Relaxed surfaces of Fe2P (P-62m)

Miller indices refer to the conventional cell with roughly a = 5.8 Å, c = 3.5 Å. A slab's termination, or an adsorbate's site, needn't be the most stable one. Unless it was free, the lattice is the bulk crystal's, which may come from another functional.

A (11-21) slab (24 Fe and 12 P atoms, net moment 52.3 μB), relaxed in r2SCAN with the first 18 atoms held:
36
Lattice="6.7102 0 0 -0.7675 6.6662 0 0 0 21.8521" pbc="T T F"
Fe 1.084 1.216 9.305
P 2.588 2.903 9.273
Fe 5.342 5.992 9.657
Fe 4.732 3.373 9.809
Fe 2.809 5.086 9.809
Fe 3.617 0.949 10.184
Fe 0.529 3.702 10.184
P 5.943 1.648 10.375
P 0.958 6.092 10.375
Fe 2.809 3.151 11.508
P 4.313 4.838 11.477
Fe 1.124 1.261 11.86
Fe 5.302 0.355 12.012
Fe -0.253 5.308 12.012
Fe 5.342 2.884 12.387
Fe 2.254 5.637 12.387
P 3.45 1.361 12.579
P 0.958 3.583 12.579
P 1.118 1.254 6.817
Fe 5.626 6.311 7.26
Fe 3.171 1.659 7.62
Fe 1.285 3.34 7.62
Fe 3.776 4.235 7.703
P 6.045 4.253 7.915
P 3.534 6.492 7.915
Fe 5.712 1.909 7.969
Fe 1.243 5.893 7.969
Fe 4.399 4.934 13.739
P 5.837 6.548 13.949
Fe 2.026 0.39 14.082
Fe 0.155 2.057 14.082
Fe 2.752 3.087 14.117
Fe 4.476 0.791 14.462
Fe 0.274 4.538 14.462
P 5.035 3.08 14.919
P 2.484 5.355 14.919

A (11-21) slab (24 Fe and 12 P atoms, net moment 52 μB), relaxed in r2SCAN with the first 18 atoms held:
36
Lattice="6.7102 0 0 -0.7675 6.6662 0 0 0 21.8521" pbc="T T F"
P 1.118 1.254 5.567
Fe 5.626 6.311 6.01
Fe 3.171 1.659 6.37
Fe 1.285 3.34 6.37
Fe 3.776 4.235 6.453
Fe 5.712 1.909 6.719
P 6.045 4.253 6.665
Fe 1.243 5.893 6.719
P 3.534 6.492 6.665
P 2.588 2.903 8.023
Fe 1.084 1.216 8.055
Fe 5.342 5.992 8.407
Fe 4.732 3.373 8.559
Fe 2.809 5.086 8.559
Fe 3.617 0.949 8.934
Fe 0.529 3.702 8.934
P 5.943 1.648 9.125
P 0.958 6.092 9.125
Fe 2.761 3.097 10.205
P 4.241 4.757 10.346
Fe 1.004 1.126 10.661
Fe 5.313 0.295 10.885
Fe -0.314 5.311 10.885
Fe 5.338 2.84 11.108
Fe 2.21 5.628 11.108
P 3.332 1.316 11.284
P 0.926 3.46 11.284
Fe 4.366 4.898 12.593
Fe 2.635 2.955 12.828
Fe 1.96 0.335 12.864
Fe 0.109 1.986 12.864
P 5.763 6.465 12.969
Fe 4.465 0.843 13.159
Fe 0.326 4.532 13.159
P 4.987 3.06 13.573
P 2.47 5.304 13.573

A (11-21) slab with F added as an adsorbate (1 F, 24 Fe and 12 P atoms, net moment 53.2 μB), relaxed in r2SCAN with the first 18 atoms held:
37
Lattice="6.7102 0 0 -0.7675 6.6662 0 0 0 21.8521" pbc="T T F"
P 5.035 3.08 5.683
P 2.484 5.355 5.683
Fe 4.476 0.791 6.14
Fe 0.274 4.538 6.14
Fe 2.026 0.39 6.52
Fe 0.155 2.057 6.52
Fe 2.752 3.087 6.485
P 5.837 6.548 6.653
Fe 4.399 4.934 6.863
P 3.45 1.361 8.023
P 0.958 3.583 8.023
Fe 5.342 2.884 8.215
Fe 2.254 5.637 8.215
Fe 5.302 0.355 8.59
Fe -0.253 5.308 8.59
Fe 1.124 1.261 8.742
Fe 2.809 3.151 9.094
P 4.313 4.838 9.125
P 5.934 1.67 10.207
P 0.964 6.127 10.221
Fe 0.556 3.676 10.428
Fe 3.65 0.917 10.579
Fe 4.787 3.444 10.803
Fe 2.808 5.075 10.91
Fe 5.317 6.05 10.953
P 2.688 2.846 11.271
Fe 1.067 1.196 11.443
Fe 5.678 1.858 12.567
P 6.014 4.293 12.56
Fe 1.23 5.901 12.671
P 3.511 6.493 12.682
Fe 1.257 3.339 12.849
Fe 3.654 4.228 13.127
Fe 3.1 1.639 13.23
Fe 5.593 6.286 13.372
P 0.984 1.285 13.873
F 4.004 2.88 14.517

A (11-21) slab with F added as an adsorbate (1 F, 24 Fe and 12 P atoms, net moment 53.8 μB), relaxed in r2SCAN with the first 18 atoms held:
37
Lattice="6.7102 0 0 -0.7675 6.6662 0 0 0 21.8521" pbc="T T F"
P 5.035 3.08 5.683
P 2.484 5.355 5.683
Fe 4.476 0.791 6.14
Fe 0.274 4.538 6.14
Fe 2.026 0.39 6.52
Fe 0.155 2.057 6.52
Fe 2.752 3.087 6.485
P 5.837 6.548 6.653
Fe 4.399 4.934 6.863
P 3.45 1.361 8.023
P 0.958 3.583 8.023
Fe 5.342 2.884 8.215
Fe 2.254 5.637 8.215
Fe 5.302 0.355 8.59
Fe -0.253 5.308 8.59
Fe 1.124 1.261 8.742
Fe 2.809 3.151 9.094
P 4.313 4.838 9.125
P 5.997 1.647 10.227
P 0.95 6.146 10.227
Fe 3.676 0.968 10.534
Fe 0.541 3.763 10.534
Fe 4.788 3.425 10.84
Fe 2.855 5.149 10.84
Fe 5.35 6.001 10.982
P 2.598 2.915 11.253
Fe 1.095 1.228 11.455
Fe 5.718 1.899 12.634
Fe 1.233 5.898 12.634
P 6.091 4.254 12.672
P 3.529 6.538 12.672
Fe 3.82 4.285 12.911
Fe 3.133 1.671 13.109
Fe 1.302 3.304 13.109
Fe 5.595 6.277 13.366
P 1.045 1.173 13.909
F 3.019 3.387 14.466

A (11-21) slab with F added as an adsorbate (1 F, 24 Fe and 12 P atoms, net moment 52.3 μB), relaxed in r2SCAN with the first 18 atoms held:
37
Lattice="6.7102 0 0 -0.7675 6.6662 0 0 0 21.8521" pbc="T T F"
P 1.118 1.254 5.567
Fe 5.626 6.311 6.01
Fe 3.171 1.659 6.37
Fe 1.285 3.34 6.37
Fe 3.776 4.235 6.453
Fe 5.712 1.909 6.719
P 6.045 4.253 6.665
Fe 1.243 5.893 6.719
P 3.534 6.492 6.665
P 2.588 2.903 8.023
Fe 1.084 1.216 8.055
Fe 5.342 5.992 8.407
Fe 4.732 3.373 8.559
Fe 2.809 5.086 8.559
Fe 3.617 0.949 8.934
Fe 0.529 3.702 8.934
P 5.943 1.648 9.125
P 0.958 6.092 9.125
Fe 2.745 3.08 10.22
P 4.203 4.715 10.36
Fe 1 1.122 10.689
Fe 5.28 0.251 10.811
Fe -0.354 5.274 10.811
Fe 5.357 2.813 11.113
Fe 2.182 5.643 11.113
P 3.332 1.316 11.3
P 0.926 3.461 11.301
Fe 4.375 4.907 12.581
P 5.791 6.498 12.799
Fe 2.718 3.049 12.851
Fe 1.999 0.398 13.007
Fe 0.167 2.033 13.008
Fe 4.538 0.857 13.093
Fe 0.332 4.608 13.094
P 5.019 3.08 13.58
P 2.486 5.339 13.579
F 1.727 1.937 14.356

A (11-21) slab (24 Fe and 12 P atoms, net moment 52.6 μB), relaxed in r2SCAN with the first 18 atoms held:
36
Lattice="6.7102 0 0 -0.7675 6.6662 0 0 0 21.8521" pbc="T T F"
P 5.035 3.08 5.683
P 2.484 5.355 5.683
Fe 4.476 0.791 6.14
Fe 0.274 4.538 6.14
Fe 2.026 0.39 6.52
Fe 0.155 2.057 6.52
Fe 2.752 3.087 6.485
P 5.837 6.548 6.653
Fe 4.399 4.934 6.863
P 3.45 1.361 8.023
P 0.958 3.583 8.023
Fe 5.342 2.884 8.215
Fe 2.254 5.637 8.215
Fe 5.302 0.355 8.59
Fe -0.253 5.308 8.59
Fe 1.124 1.261 8.742
Fe 2.809 3.151 9.094
P 4.313 4.838 9.125
P 5.991 1.625 10.237
P 0.925 6.143 10.237
Fe 3.678 0.927 10.509
Fe 0.497 3.773 10.527
Fe 4.771 3.402 10.857
Fe 2.831 5.133 10.852
Fe 5.324 5.961 11.039
P 2.582 2.896 11.206
Fe 1.081 1.22 11.421
Fe 5.715 1.937 12.665
Fe 1.262 5.907 12.657
P 6.054 4.279 12.795
P 3.55 6.515 12.793
Fe 3.212 1.717 12.923
Fe 1.33 3.393 12.924
Fe 3.777 4.249 12.925
Fe 5.657 6.353 13.413
P 1.165 1.305 13.806
